Relaxed surfaces of TaMnMg4N6 (C2)

Miller indices refer to the conventional cell with roughly a = 5.2 Å, b = 9.1 Å, c = 5.2 Å, beta = 109.5°. A slab's termination, or an adsorbate's site, needn't be the most stable one. Unless it was free, the lattice is the bulk crystal's, which may come from another functional.

A (10-1) slab with Cl added as an adsorbate (1 Cl, 16 Mg, 4 Mn, 24 N and 4 Ta atoms, net moment 7 μB), relaxed in r2SCAN with the first 24 atoms held:
49
Lattice="6.0993 0 0 0 9.0934 0 0 0 21.5804" pbc="T T F"
N 5.006 2.705 6.09
N 1.194 0.144 6.175
Mg 2.956 1.466 6.248
Mg 0.079 4.539 6.211
N 4.653 6.129 6.155
N 1.74 3.126 6.336
Mg 3.047 4.764 6.26
N 1.508 6.21 6.321
N 4.583 0.004 6.398
Mg 3.082 7.575 6.374
Mn 5.838 1.3 6.53
Ta 6.095 7.461 6.462
N 6.056 1.513 8.319
Ta 1.564 3.132 8.285
N 0.061 4.499 8.428
N 2.974 4.616 8.441
N 0.039 7.469 8.397
Mg 1.491 0.018 8.489
Mg 4.565 3.029 8.502
Mg 4.56 5.993 8.473
Mn 1.597 6.115 8.508
N 2.944 7.497 8.54
Mg 4.431 0.002 8.557
N 2.961 1.581 8.576
N 1.55 2.949 10.538
Mg 0.129 4.528 10.493
N 1.552 6.134 10.451
Mg 6.02 7.591 10.545
N 1.497 0.082 10.642
Mg 6.024 1.458 10.631
Mn 2.872 1.579 10.571
Mg 3 4.568 10.603
N 4.44 2.917 10.709
N 4.409 9.024 10.698
N 4.586 6.058 10.779
Ta 2.859 7.678 10.867
Mn 4.903 5.741 12.496
Ta 4.457 2.874 12.64
N 0.038 4.601 12.585
Mg 1.409 0.251 12.832
N 2.952 1.69 12.802
N 2.614 7.708 12.792
N 3.505 4.766 12.946
Mg 4.353 9.049 12.921
N 5.904 1.575 12.971
Mg 1.36 3.019 13.104
N 5.432 7.142 13.143
Mg 1.738 5.962 13.414
Cl 1.415 4.327 15.212

A (10-1) slab (16 Mg, 4 Mn, 24 N and 4 Ta atoms, net moment 8 μB), relaxed in r2SCAN with the first 24 atoms held:
48
Lattice="6.0993 0 0 0 9.0934 0 0 0 21.5804" pbc="T T F"
N 5.006 2.705 6.09
N 1.194 0.144 6.175
Mg 2.956 1.466 6.248
Mg 0.079 4.539 6.211
N 4.653 6.129 6.155
N 1.74 3.126 6.336
Mg 3.047 4.764 6.26
N 1.508 6.21 6.321
N 4.583 0.004 6.398
Mg 3.082 7.575 6.374
Mn 5.838 1.3 6.53
Ta 6.095 7.461 6.462
N 6.056 1.513 8.319
Ta 1.564 3.132 8.285
N 0.061 4.499 8.428
N 2.974 4.616 8.441
N 0.039 7.469 8.397
Mg 1.491 0.018 8.489
Mg 4.565 3.029 8.502
Mg 4.56 5.993 8.473
Mn 1.597 6.115 8.508
N 2.944 7.497 8.54
Mg 4.431 0.002 8.557
N 2.961 1.581 8.576
N 1.552 2.95 10.54
Mg 0.065 4.549 10.524
N 1.534 6.129 10.504
N 1.521 0.07 10.64
Mg 6.034 1.446 10.607
Mn 2.899 1.568 10.573
Mg 3.004 4.565 10.592
Mg 6.028 7.575 10.58
N 4.456 2.922 10.683
N 4.433 9.046 10.652
N 4.538 6.06 10.76
Ta 2.93 7.679 10.795
Mn 4.757 5.846 12.549
Ta 4.5 2.915 12.618
Mg 1.413 3.028 12.707
N 6.013 4.55 12.682
N 2.756 7.672 12.744
Mg 1.448 0.216 12.82
N 2.987 1.663 12.757
Mg 1.538 6.015 12.834
N 5.943 1.582 12.925
N 3.302 4.691 12.904
Mg 4.418 9.084 12.87
N 5.593 7.253 12.988
